Relaxed surfaces of WTi3C4 (Pm-3m)

Miller indices refer to the conventional cell with roughly a = 4.3 Å. A slab's termination, or an adsorbate's site, needn't be the most stable one. Unless it was free, the lattice is the bulk crystal's, which may come from another functional.

A (100) slab (8 C, 6 Ti and 2 W atoms), relaxed in RPBE with the first 8 atoms held:
16
Lattice="4.3552 0 0 0 4.3552 0 0 0 21.2728" pbc="T T F"
C 2.178 0 6.062
C 0 2.178 6.062
Ti 2.178 2.178 6.209
W 0 0 6.286
C 0 0 8.298
Ti 2.178 0 8.298
Ti 0 2.178 8.298
C 2.178 2.178 8.298
W 0 0 10.439
Ti 2.178 2.178 10.447
C 2.178 0 10.481
C 0 2.178 10.481
C 0 0 12.643
Ti 2.178 0 12.559
Ti 0 2.178 12.559
C 2.178 2.178 12.676

A (100) slab (8 C, 6 Ti and 2 W atoms), relaxed in RPBE with the first 8 atoms held:
16
Lattice="4.3552 0 0 0 4.3552 0 0 0 21.2728" pbc="T T F"
C 0 0 6.12
C 2.178 2.178 6.084
Ti 2.178 0 6.206
Ti 0 2.178 6.206
W 0 0 8.298
C 2.178 0 8.298
C 0 2.178 8.298
Ti 2.178 2.178 8.298
Ti 2.178 0 10.431
Ti 0 2.178 10.431
C 0 0 10.51
C 2.178 2.178 10.494
W 0 0 12.49
Ti 2.178 2.178 12.559
C 2.178 0 12.705
C 0 2.178 12.705

A (100) slab with CO added as an adsorbate (17 C, 1 O, 12 Ti and 4 W atoms), relaxed in RPBE with the first 16 atoms held:
34
Lattice="4.3552 4.3552 0 -4.3552 4.3552 0 0 0 21.2728" pbc="T T F"
C 0 2.178 6.062
C -2.178 4.355 6.062
C 2.178 4.355 6.062
C 0 6.533 6.062
Ti -2.178 2.178 6.209
Ti 2.178 2.178 6.209
W 0 0 6.286
W 0 4.355 6.286
C 0 0 8.298
C -2.178 2.178 8.298
Ti 0 2.178 8.298
C 2.178 2.178 8.298
Ti -2.178 4.355 8.298
C 0 4.355 8.298
Ti 2.178 4.355 8.298
Ti 0 6.533 8.298
W 0 0 10.437
Ti -2.177 2.178 10.404
Ti 2.178 2.178 10.376
W 0 4.355 10.437
C 0.008 2.178 10.488
C 2.178 4.348 10.488
C -2.177 4.363 10.488
C -0.007 6.533 10.489
Ti -0.076 2.178 12.541
Ti -2.178 4.279 12.541
Ti 2.178 4.431 12.541
Ti 0.076 6.533 12.542
C 0 0 12.658
C -2.177 2.178 12.687
C 0 4.355 12.658
C -2.176 6.533 13.03
C 2.177 2.178 14.357
O 2.177 2.178 15.543

A (100) slab with CO added as an adsorbate (17 C, 1 O, 12 Ti and 4 W atoms), relaxed in RPBE with the first 16 atoms held:
34
Lattice="4.3552 4.3552 0 -4.3552 4.3552 0 0 0 21.2728" pbc="T T F"
C 0 0 6.12
C -2.178 2.178 6.084
C 2.178 2.178 6.084
C 0 4.355 6.12
Ti 0 2.178 6.206
Ti -2.178 4.355 6.206
Ti 2.178 4.355 6.206
Ti 0 6.533 6.206
W 0 0 8.298
Ti -2.178 2.178 8.298
C 0 2.178 8.298
Ti 2.178 2.178 8.298
C -2.178 4.355 8.298
W 0 4.355 8.298
C 2.178 4.355 8.298
C 0 6.533 8.298
C 0 0 10.447
Ti 0 2.141 10.448
Ti -2.214 4.355 10.448
Ti 2.214 4.355 10.448
Ti 0 6.569 10.448
C -2.178 2.178 10.497
C 2.178 2.178 10.497
C 0 4.355 10.498
Ti -2.178 2.178 12.545
Ti 2.178 2.178 12.545
W 0 4.355 12.478
W 0 0 12.596
C 0 2.205 12.691
C -2.15 4.355 12.69
C 2.15 4.355 12.69
C 0 6.505 12.69
C 4.354 4.353 14.708
O -0.002 8.707 15.861

A (100) slab (16 C, 12 Ti and 4 W atoms), relaxed in RPBE with the first 16 atoms held:
32
Lattice="4.3552 4.3552 0 -4.3552 4.3552 0 0 0 21.2728" pbc="T T F"
C 0 2.178 6.062
C -2.178 4.355 6.062
C 2.178 4.355 6.062
C 0 6.533 6.062
Ti -2.178 2.178 6.209
Ti 2.178 2.178 6.209
W 0 0 6.286
W 0 4.355 6.286
C 0 0 8.298
C -2.178 2.178 8.298
Ti 0 2.178 8.298
C 2.178 2.178 8.298
Ti -2.178 4.355 8.298
C 0 4.355 8.298
Ti 2.178 4.355 8.298
Ti 0 6.533 8.298
W 0 0 10.438
Ti -2.178 2.178 10.446
Ti 2.177 2.178 10.445
W 0 4.355 10.438
C 0 2.178 10.481
C -2.178 4.355 10.481
C 2.178 4.355 10.481
C 0 6.533 10.481
C 0 0 12.645
Ti 0 2.178 12.561
Ti -2.178 4.355 12.561
C 0 4.355 12.645
Ti 2.178 4.355 12.561
Ti 0 6.533 12.561
C -2.178 2.178 12.679
C 2.178 2.178 12.679
